Relaxed surfaces of V2Be3O8 (R3)

Miller indices refer to the conventional cell with roughly a = 13.0 Å, c = 8.6 Å. A slab's termination, or an adsorbate's site, needn't be the most stable one. Unless it was free, the lattice is the bulk crystal's, which may come from another functional.

A (3-1-21) slab (27 Be, 72 O and 18 V atoms), relaxed in r2SCAN with the first 51 atoms held:
117
Lattice="8.0278 0 0 -0.5371 13.636 0 0 0 26.1738" pbc="T T F"
O -0.133 3.606 10.814
O 5.244 4.299 10.926
Be 0.525 10.965 10.885
O 3.035 8.529 10.976
Be 4.143 7.349 11.089
O 0.058 12.554 11.102
O 4.892 13.078 11.229
Be 7.718 2.06 11.275
O 2.832 3.321 11.348
Be 4.996 1.046 11.442
O 0.181 7.605 11.373
O 5.545 8.035 11.487
O 6.269 1.9 12.079
O 0.909 1.4 12.184
O 3.877 6.169 12.222
V 6.859 7.537 12.339
O 0.932 10.352 12.313
Be 5.08 5.063 12.391
V 2.43 2.267 12.542
Be 0.215 13.437 12.526
O 3.738 1.066 12.562
O 6.532 5.838 12.743
O 5.946 10.753 12.758
V 5.468 12.346 12.755
O 1.179 5.385 12.878
V 2.519 6.228 13.383
O 1.502 12.775 13.369
O 6.841 13.264 13.399
V 6.132 2.716 13.647
O 4.825 3.935 13.602
Be 7.798 5.185 13.615
Be 2.932 13.555 13.745
O 2.093 7.772 13.751
V 1.201 11.062 13.784
O 4.193 12.561 13.788
O 7.498 3.626 13.86
O 7.036 8.43 13.876
O 2.412 3.06 14.003
Be 6.519 9.993 14.072
O 2.364 10.216 14.623
Be 3.559 3.94 14.694
O -0.287 10.91 14.735
O 6.069 1.503 14.785
Be 7.177 0.324 14.898
O 3.092 5.528 14.911
O -0.102 6.053 15.038
Be 2.187 8.671 15.085
O 3.216 0.58 15.183
O 5.329 9.932 15.157
O 0.551 1.01 15.296
Be 7.493 7.657 15.251
O 3.069 1.489 7.427
O -0.185 10.293 7.37
O 2.623 6.575 7.54
O 5.767 1.073 7.625
Be 1.904 0.708 7.691
Be 2.083 7.978 7.983
O 3.03 9.179 8.26
V 4.429 1.038 8.446
O 6.038 8.402 8.386
O 0.917 13.168 8.46
O 6.422 3.667 8.568
V 7.475 9.336 8.6
O 0.741 8.051 8.744
O 3.486 4.096 8.892
O 3.536 12.949 8.925
V 3.024 5.728 8.953
O 6.139 12.448 8.995
Be 5.823 7.105 9.118
Be 2.134 12.315 9.075
O 7.041 6.191 9.546
O 4.398 6.665 9.643
V 7.468 13.195 9.587
V 3.137 9.769 9.841
Be 4.756 12.208 9.778
O 7.647 1.12 9.923
V 6.728 4.44 9.92
Be 0.444 6.934 9.88
O 1.721 5.946 9.973
O 4.518 10.688 10.041
O 1.892 11.11 9.972
O 4.538 1.809 10.058
O 7.488 10.196 10.092
Be 4.06 3.429 10.227
O 0.741 8.445 15.929
O 3.376 8.033 15.995
O 6.37 12.758 16.097
V 1.871 0.507 16.152
O 4.043 3.459 16.201
O 6.154 7.617 16.224
Be -0.392 11.659 16.169
Be 3.158 6.434 16.301
V 4.9 8.845 16.308
O 1.047 12.382 16.526
V 0.413 5.366 16.62
O 0.686 3.695 16.764
O 3.659 12.389 17.037
O 1.806 6.149 17.097
Be 2.314 11.613 17.056
Be 5.912 6.405 17.173
O 4.431 5.933 17.279
O 7.391 10.515 17.307
V 5.212 12.905 17.422
V 0.696 9.318 17.489
O 2.025 1.48 17.554
Be 1.76 2.973 17.598
V 4.151 4.203 17.678
O 7.15 5.719 17.671
O 2.124 10.242 17.698
O 5.026 9.45 17.884
O 5.858 0.857 18.052
Be 6.109 10.495 18.149
Be 5.915 2.257 18.275
O 2.726 3.856 18.475
O 5.493 3.596 18.582
O 5.748 11.905 18.646
O 0.324 8.411 18.737

A (10-11) slab (18 Be, 48 O and 12 V atoms), relaxed in r2SCAN with the first 42 atoms held:
78
Lattice="8.0278 0 0 -2.4969 7.6297 0 0 0 30.2281" pbc="T T F"
O 3.572 4.221 11.65
O -0.455 7.122 11.59
O 6.44 1.629 11.894
O 6.082 4.758 12.115
O 1.241 2.024 12.207
Be 2.499 0.908 12.288
O 2.63 7.033 12.254
O 0.719 4.668 12.55
V -0.632 5.636 12.566
Be 4.68 4.398 12.821
Be 0.972 3.268 13.288
Be 6.283 2.058 13.472
O 4.881 2.939 13.598
V 3.056 6.749 13.816
O 2.932 0.782 13.901
O 4.414 5.594 13.938
O -0.458 2.936 14.088
O -0.959 6.132 14.24
O 2.233 3.366 14.279
O 6.126 0.684 14.432
V 3.508 2.345 14.549
O 1.716 6.291 14.685
Be 0.307 7.038 14.845
Be 5.617 5.822 15.033
V -0.758 3.443 15.775
O 5.781 4.401 15.876
Be 6.593 0.553 16.03
O 3.986 2.435 16.14
O 5.362 7.093 16.094
O 0.007 7.367 16.388
O 7 2.013 16.564
O 0.404 4.327 16.574
Be 4.559 3.789 16.827
O 3.369 4.875 16.829
O 2.949 7.541 16.946
V -1.359 7.204 17.309
V 2.967 6.125 17.817
Be 0.228 4.872 18.092
O -1.222 5.683 18.209
O 5.076 3.678 18.398
O 1.075 0.777 18.457
O 1.447 5.815 18.702
O 2.327 6.967 7.257
V 1.815 7.012 8.753
O 2.629 0.212 8.916
Be 1.816 1.493 8.99
O 2.221 2.926 9.289
O 1.364 5.461 9.375
Be 1.151 4.025 9.591
O 5.431 0.208 9.743
O 5.046 3.185 9.676
O 0.568 0.841 9.834
Be -0.761 7.407 10.112
O -0.154 3.401 10.235
V 3.692 3.032 10.474
V -0.099 1.957 11.049
Be 5.14 0.623 11.227
O 3.73 1.466 11.359
O 3.561 1.301 19
O 4.333 6.266 18.953
O 0.117 3.675 19.147
Be 5.544 5.07 19.098
O 6.256 1.197 19.276
V 4.899 2.189 19.413
Be 7.019 0.011 19.795
Be 2.212 0.954 19.768
Be 1.003 6.064 20.232
O -0.072 7.134 20.535
O 1.755 2.095 20.734
V 0.684 3.4 20.723
O 5.958 5.009 20.655
O 4.824 2.724 20.998
O 1.394 4.92 21.146
O 5.197 7.596 21.149
Be 6.033 3.619 21.38
V -1.54 6.541 21.464
O -0.638 3.103 21.781
O -1.326 6.291 23.003

A (21-31) slab (27 Be, 72 O and 18 V atoms), relaxed in r2SCAN with the first 42 atoms held:
117
Lattice="8.0278 0 0 0.5371 13.636 0 0 0 25.7507" pbc="T T F"
Be 0.972 9.187 10.852
Be 5.617 12.271 11.089
Be 2.499 6.643 11.164
O 2.042 5.068 11.266
O 4.881 9.056 11.285
O 4.825 0.266 11.374
O 7.498 0.65 11.492
Be 6.283 8.23 11.616
O 7.57 9.298 11.711
O 2.233 9.766 11.662
O 2.412 1.079 11.888
O 5.127 5.322 11.886
V 6.132 0.968 12.371
V 3.508 9.017 12.405
O 5.781 11.46 12.529
O 2.932 7.339 12.625
O 6.069 2.584 12.766
O 0.551 3.281 12.901
V 1.865 4.267 12.854
V 7.269 10.58 12.92
O 6.126 7.519 13.133
O 3.369 12.347 13.118
O 8.432 11.744 13.171
V 2.43 0.287 13.35
O 3.216 3.421 13.323
V 5.553 5.856 13.381
Be 7.177 3.322 13.693
O 3.986 9.889 13.739
Be 4.559 11.405 13.659
O 6.269 0.1 13.91
O 6.911 4.916 14.064
O 1.538 5.533 14.056
Be 2.804 6.62 14.128
Be 8.255 12.975 14.214
O 0.909 0.46 14.272
O 3.738 0.959 14.345
O 7 9.735 14.317
O 4.213 5.893 14.363
Be 6.593 8.203 14.583
Be 3.469 2.576 14.661
Be 8.114 5.66 14.898
Be 4.996 0.032 14.973
O 1.868 1.669 7.411
O 7.432 2.765 7.562
O 2.448 6.86 7.583
O 7.789 11.69 7.613
O 4.437 2.376 7.938
O 5.096 7.372 7.864
Be 0.871 12.706 7.881
O 2.384 12.221 8.006
Be 3.21 1.426 8.058
Be 1.95 5.55 8.09
O 7.834 7.859 8.263
V 0.483 1.965 8.412
V 3.677 7.626 8.552
O 2.754 4.387 8.744
O 7.93 0.259 8.811
O 0.629 5.397 8.97
O 3.512 9.286 8.964
O 6.042 9.917 9.035
V 7.402 10.863 9.048
V 4.295 3.583 9.116
O 5.478 4.769 9.33
O 3.191 0.485 9.363
V 7.962 6.925 9.509
V 3.032 12.489 9.522
O 0.75 10.069 9.578
O 0.911 2.849 9.838
Be 1.497 4.272 9.826
Be 4.655 9.959 9.795
O 3.759 6.72 10.145
O 4.395 11.555 10.227
Be 5.205 6.002 10.319
O 7.08 12.129 10.32
Be 8.3 13.242 10.279
O 4.022 2.723 10.548
O 6.47 7.042 10.531
O 1.218 7.576 10.584
O 1.765 12.576 10.584
Be 3.608 1.219 10.746
O 7.389 2.448 15.078
O 5.015 12.107 15.126
O 7.909 7.246 15.271
O 2.486 7.773 15.288
Be 0.776 1.601 15.377
O 2.071 2.682 15.603
O 4.737 3.162 15.561
O 5.546 7.977 15.786
O 8.092 12.471 15.814
V 6.036 2.366 16.161
V 1.161 7.953 16.237
O 0.35 4.812 16.327
O 5.422 0.728 16.413
V 4.764 11.333 16.696
V 1.842 3.979 16.783
O 3.381 10.357 16.788
O 0.774 9.621 16.872
O 0.487 1.072 16.98
O 3.086 5.031 17.12
Be 1.934 10.63 17.192
O 6.232 10.638 17.156
Be 7.118 4.629 17.253
V 5.651 7.361 17.341
V 8.493 13.012 17.313
O 6.148 5.717 17.384
Be 7.295 9.588 17.432
O 6.824 3.088 17.641
O 1.501 7.031 17.598
Be 2.969 6.511 17.652
Be 5.86 13.478 17.706
O 4.592 12.639 17.759
Be 0.16 2.302 17.857
O 1.58 11.922 17.959
O 4.107 7.388 18.089
O 6.844 8.311 18.128
O 1.337 3.225 18.213
O 7.189 13.245 18.404

A (11-20) slab (18 Be, 48 O and 12 V atoms), relaxed in r2SCAN with the first 34 atoms held:
78
Lattice="8.0278 0 0 3.034 7.9915 0 0 0 28.0172" pbc="T T F"
O 5.244 3.366 11.843
O 4.344 0.66 11.895
O 1.696 1.463 11.889
O 2.832 4.426 11.938
O 3.738 6.987 11.946
O 6.269 6.024 11.972
O 8.937 6.514 12.119
O 7.033 1.075 12.155
O 7.895 3.922 12.272
Be 5.746 0.091 12.58
V 6.732 2.779 12.606
Be 7.718 5.5 12.603
V 2.971 1.159 12.899
Be 4.022 3.856 12.862
Be 4.996 6.472 12.94
O 3.449 2.562 13.656
O 4.539 5.136 13.78
O 5.429 7.78 13.892
O 6.462 2.701 14.238
O 7.624 5.655 14.204
O 5.589 0.189 14.253
Be 6.056 1.482 15.201
V 8.05 6.836 15.263
V 4.362 5.189 15.557
Be 5.301 7.864 15.556
O 4.035 6.874 16.011
O 1.967 1.36 16.084
O 3.048 4.344 16.068
O 6.71 7.337 16.108
O 7.322 0.966 16.164
O 4.908 1.926 16.228
O 8.565 3.667 16.282
O 9.408 6.336 16.312
O 5.712 4.668 16.373
O 2.542 1.595 7.341
O 7.134 1.034 7.426
O 3.265 4.195 7.771
V 2.632 2.734 8.434
Be 3.526 5.184 8.863
V 6.942 1.157 9.007
O 9.099 3.139 9.095
Be 7.79 3.795 9.39
O 5.564 0.309 9.541
O 6.543 2.899 9.582
O 7.581 5.336 9.64
O 4.86 4.976 9.691
O 2.428 5.9 9.713
O 6.088 7.635 9.75
O 3.882 2.324 9.751
O 0.281 0.547 9.854
Be 4.194 0.786 10.095
Be 5.091 3.315 10.111
V 6.181 6.049 10.187
Be 0.456 0.558 11.372
V 2.437 5.928 11.373
V 8.607 2.055 16.63
Be 9.651 4.787 16.663
Be 10.637 7.359 16.655
V 4.971 1.914 17.88
Be 5.957 4.613 17.947
O 1.832 4.672 18.339
O 10.79 7.338 18.33
O 6.282 3.042 18.407
O 8.755 1.979 18.453
Be 3.274 4.113 18.514
O 7.217 5.479 18.454
O 5.447 0.507 18.648
O 3.39 2.548 18.595
Be 2.215 1.51 18.728
O 4.52 5.053 18.669
O 2.398 0.017 18.94
Be 7.612 2.762 19.169
V 4.247 6.799 19.198
Be 9.484 7.49 19.161
V 8.511 5.112 19.434
O 8.085 3.707 20.295
O 9.042 6.489 20.25
O 3.851 6.807 20.725

A (10-10) slab (27 Be, 72 O and 18 V atoms), relaxed in r2SCAN with the first 43 atoms held:
117
Lattice="8.5481 0 0 0 12.9993 0 0 0 27.3542" pbc="T T F"
O 6.351 2.094 11.491
O 3.563 2.242 11.536
O 0.77 2.212 11.695
Be 4.974 2.621 12.287
V 7.837 2.635 12.325
Be 2.183 2.675 12.344
O 5.008 4.273 12.45
O 0.693 8.538 12.411
O 6.392 8.803 12.425
O 7.857 4.402 12.464
O 2.159 4.325 12.569
O 3.543 8.658 12.647
V 3.55 10.32 12.664
Be 6.384 10.382 12.699
O 5.01 10.875 13.509
O 7.668 10.818 13.56
O 2.294 10.868 13.571
O 5.01 1.941 13.827
O 2.294 1.998 13.802
O 4.819 6.667 13.825
V 0.7 7.693 13.841
O 7.668 2.014 13.851
O 7.993 6.633 13.863
O 2.16 6.683 13.9
Be 3.535 7.631 13.878
V 4.987 5.036 14.05
Be 7.882 5.032 14.005
Be 2.125 5.009 14.081
V 3.55 1.487 14.73
Be 6.384 1.486 14.659
O 6.468 4.702 14.73
O 0.714 4.548 14.785
O 0.77 12.585 14.81
O 6.351 12.821 14.809
O 3.502 4.584 14.935
Be 2.183 11.792 14.886
V 7.837 11.828 14.861
Be 4.974 11.869 14.868
O 3.563 12.709 14.915
O 3.502 8.593 15.244
O 0.714 8.741 15.288
O 6.468 8.712 15.448
Be 2.125 9.12 16.039
O 6.736 4.421 7.455
O 0.67 8.743 7.881
O 3.47 7.912 8.212
V 2.219 8.984 8.555
O 6.52 1.986 8.695
O 3.517 2.066 8.71
V 6.521 3.682 8.84
Be 8.081 9.244 8.758
O 2.598 10.611 8.781
O 7.51 10.67 8.809
O 5.229 4.32 9.776
Be 3.612 7.584 9.832
Be 6.44 1.051 9.914
O 2.305 0.093 9.959
V 3.576 1.184 10.016
O 1.978 4.007 9.992
O 7.979 3.994 10.032
O 5.097 0.173 10.108
O 7.769 0.186 10.058
O 7.904 8.368 10.103
Be 2.286 11.506 10.083
Be 0.688 3.184 10.214
O 2.136 8.298 10.211
O 5.038 8.278 10.184
V 7.854 11.529 10.237
O 0.835 11.08 10.749
O 3.635 6.128 10.755
Be 5.048 11.782 10.755
Be 0.762 7.951 10.911
Be 5.113 5.185 11.013
O 0.712 6.194 11.03
V 6.42 7.93 11.004
Be 7.83 5.246 11.08
V 2.178 5.253 11.072
O 3.657 11.123 11.089
O 6.478 6.16 11.159
O 6.384 11.167 11.287
O 6.376 2.015 16.139
V 4.995 9.131 16.072
O 3.536 2.307 16.177
Be 7.885 9.139 16.163
O 2.18 10.755 16.166
O 5.001 10.905 16.23
O 7.806 10.791 16.313
V 0.706 3.875 16.436
O 0.781 2.216 16.51
Be 3.607 3.901 16.46
Be 0.848 0.84 17.153
O 2.16 4.48 17.228
O 4.797 4.477 17.247
O 7.993 4.447 17.315
O 2.152 0.099 17.51
O 8.083 0.123 17.46
V 6.545 1.191 17.62
O 2.186 8.511 17.584
O 4.857 8.494 17.609
Be 8.161 11.596 17.613
O 7.899 8.603 17.663
Be 4.778 11.626 17.654
V 2.188 11.443 17.809
O 5.435 12.907 17.966
Be 3.517 7.853 18.064
Be 2.117 5.673 18.265
Be 7.843 5.551 18.426
O 0.713 11.004 18.524
O 3.647 11.021 18.535
O 0.707 6.255 18.599
O 3.423 6.434 18.602
V 0.679 8.103 18.565
O 6.732 2.221 18.814
V 4.922 5.229 18.763
O 6.52 5.87 19.028
O 4.446 4.239 19.903
O 0.668 8.627 20.049

A (0001) slab (36 Be, 96 O and 24 V atoms), relaxed in r2SCAN with the first 78 atoms held:
156
Lattice="12.9993 0 0 6.4997 11.2577 0 0 0 27.2823" pbc="T T F"
O 12.821 2.314 11.337
O 17.584 9.946 11.337
O 8.593 10.255 11.337
Be 10.382 0.205 11.37
Be 1.486 2.164 11.37
O 15.038 3.669 11.378
V 14.192 5.1 11.385
O 11.048 6.043 11.399
O 15.241 6.546 11.399
O 8.658 7.658 11.378
V 10.32 7.675 11.385
Be 7.631 8.888 11.37
V 14.486 9.741 11.385
O 12.709 9.926 11.399
O 15.302 11.189 11.378
O 4.702 2.236 11.454
O 8.712 2.954 11.454
O 6.085 6.068 11.454
O 10.818 1.066 12.654
O 2.014 1.356 12.654
O 6.667 8.836 12.654
V 11.828 2.367 12.822
O 10.825 3.827 12.843
O 13.182 5.158 12.845
Be 11.509 5.339 12.809
Be 15.62 7.297 12.809
O 17.272 7.461 12.843
O 10.875 8.52 12.845
O 14.94 8.837 12.845
V 18.035 9.06 12.822
Be 11.869 9.879 12.809
V 9.135 11.089 12.822
O 10.902 11.228 12.843
Be 5.032 1.511 12.868
Be 9.175 3.603 12.868
Be 5.292 6.144 12.868
O 6.633 1.368 12.979
O 4.368 4.829 12.979
O 8.498 5.06 12.979
V 7.693 1.347 14.234
O 4.548 2.291 14.248
O 8.741 2.794 14.248
V 3.82 3.922 14.234
O 15.157 3.905 14.227
Be 14.131 5.136 14.22
V 7.986 5.989 14.234
O 6.209 6.173 14.248
O 11.084 6.194 14.186
O 15.093 6.502 14.186
O 8.803 7.436 14.227
Be 10.382 7.71 14.22
Be 14.486 9.67 14.22
O 12.821 9.82 14.186
O 15.038 11.174 14.227
O 12.585 2.315 14.304
O 17.701 9.741 14.304
O 8.712 10.459 14.304
O 13.167 5.083 15.504
O 10.818 8.571 15.504
O 15.013 8.861 15.504
O 4.325 0.075 15.692
O 6.683 1.405 15.694
Be 5.009 1.587 15.659
Be 11.792 2.392 15.717
Be 9.12 3.545 15.659
O 10.772 3.708 15.692
O 4.375 4.768 15.694
O 8.441 5.085 15.694
V 11.535 5.308 15.672
Be 5.369 6.126 15.659
V 15.634 7.336 15.672
O 4.402 7.475 15.692
Be 18.032 9.016 15.717
V 11.828 9.872 15.672
Be 9.175 11.108 15.717
O 10.868 1.077 15.828
O 1.998 1.308 15.828
O 6.633 8.873 15.828
O 10.825 0.914 7.151
O 1.879 1.427 7.151
O 6.796 8.918 7.151
V 10.346 0.138 8.456
V 1.446 2.229 8.456
O 15.162 3.822 8.457
O 8.728 7.473 8.457
V 7.707 8.891 8.456
O 15.107 11.22 8.457
O 12.756 2.29 8.641
O 17.637 9.902 8.641
O 8.604 10.323 8.641
O 4.495 2.584 8.705
O 8.514 2.601 8.705
O 6.49 6.073 8.705
Be 7.864 1.198 8.852
Be 3.605 3.848 8.852
Be 8.03 6.212 8.852
O 6.592 1.151 9.72
O 4.2 4.973 9.72
O 8.706 5.134 9.72
V 4.987 1.563 9.932
Be 11.821 2.258 9.86
V 9.152 3.538 9.932
O 10.961 3.693 9.923
V 5.36 6.157 9.932
O 17.32 7.646 9.923
Be 18.133 9.108 9.86
Be 9.044 11.15 9.86
O 10.717 11.177 9.923
O 10.791 1.037 10.026
O 2.002 1.394 10.026
O 6.706 8.827 10.026
O 13.12 5.209 10.127
O 10.951 8.549 10.127
O 14.928 8.757 10.127
Be 11.581 5.023 10.268
Be 15.858 7.518 10.268
Be 11.559 9.975 10.268
O 4.62 2.554 17.031
O 8.478 2.724 17.031
O 6.401 5.98 17.031
O 8.633 0.162 17.116
V 10.283 0.266 17.14
Be 7.497 1.354 17.09
V 1.589 2.219 17.14
O 2.323 3.7 17.116
Be 3.924 4.088 17.09
Be 8.078 5.816 17.09
O 11.225 6.063 17.146
O 15.136 6.689 17.146
O 8.542 7.396 17.116
V 7.627 8.772 17.14
O 12.638 9.763 17.146
O 12.767 2.411 17.172
O 17.527 9.851 17.172
O 8.704 10.254 17.172
Be 11.67 2.595 18.249
Be 10.487 5.225 18.199
Be 16.23 6.47 18.199
Be 17.917 8.809 18.249
Be 12.281 10.821 18.199
Be 9.411 11.112 18.249
O 6.411 0.982 18.253
O 8.944 5.062 18.253
O 4.144 5.215 18.253
O 2.461 1.347 18.434
O 10.602 1.457 18.434
O 6.436 8.453 18.434
V 4.711 1.675 18.577
V 9.193 3.242 18.577
V 5.595 6.34 18.577
O 11.007 3.874 18.764
O 17.141 7.595 18.764
O 10.851 11.047 18.764
O 4.735 2.619 19.83
O 8.364 2.791 19.83
O 6.4 5.848 19.83
